Relaxed point defects in Sc4Mg23 (F-43m)

Each is one defect in a periodic cell, named by the atoms that it adds and removes. Nearby atoms may have rearranged, and its site needn't be the most stable one. Unless it was free, the lattice is the bulk crystal's, which may come from another functional.

One interstitial H atom (HMg23Sc4), relaxed in r2SCAN with the lattice free:
28
Lattice="6.777 0 -6.777 -6.777 -6.777 0 0 6.777 -6.777" pbc="T T T"
Sc 1.143 1.14 -12.419
Mg 3.392 3.388 -12.402
Sc 5.64 5.636 -12.419
Mg 1.127 -1.124 -10.168
Mg -1.121 1.123 -10.168
Mg 3.392 1.157 -10.171
Mg 1.16 3.388 -10.171
Mg 5.623 3.388 -10.171
Mg 3.392 5.619 -10.171
Mg 1.127 -3.386 -7.906
Mg -1.15 -1.153 -7.936
Mg 3.389 -1.124 -7.906
Mg -3.382 1.123 -7.906
Sc 5.64 1.14 -7.923
Mg 1.156 1.152 -7.936
Mg -1.121 3.385 -7.906
Mg 3.392 3.388 -7.94
Sc 1.143 5.636 -7.923
Mg -1.121 -3.386 -5.659
Mg -3.382 -1.124 -5.659
Mg 3.389 1.123 -5.659
Mg 1.127 3.385 -5.659
Mg 1.156 -1.153 -5.63
Mg -1.15 1.152 -5.63
Mg -3.385 -3.389 -3.394
Mg -1.121 -1.124 -3.397
Mg 1.127 1.123 -3.397
H 0.003 0 -0.006
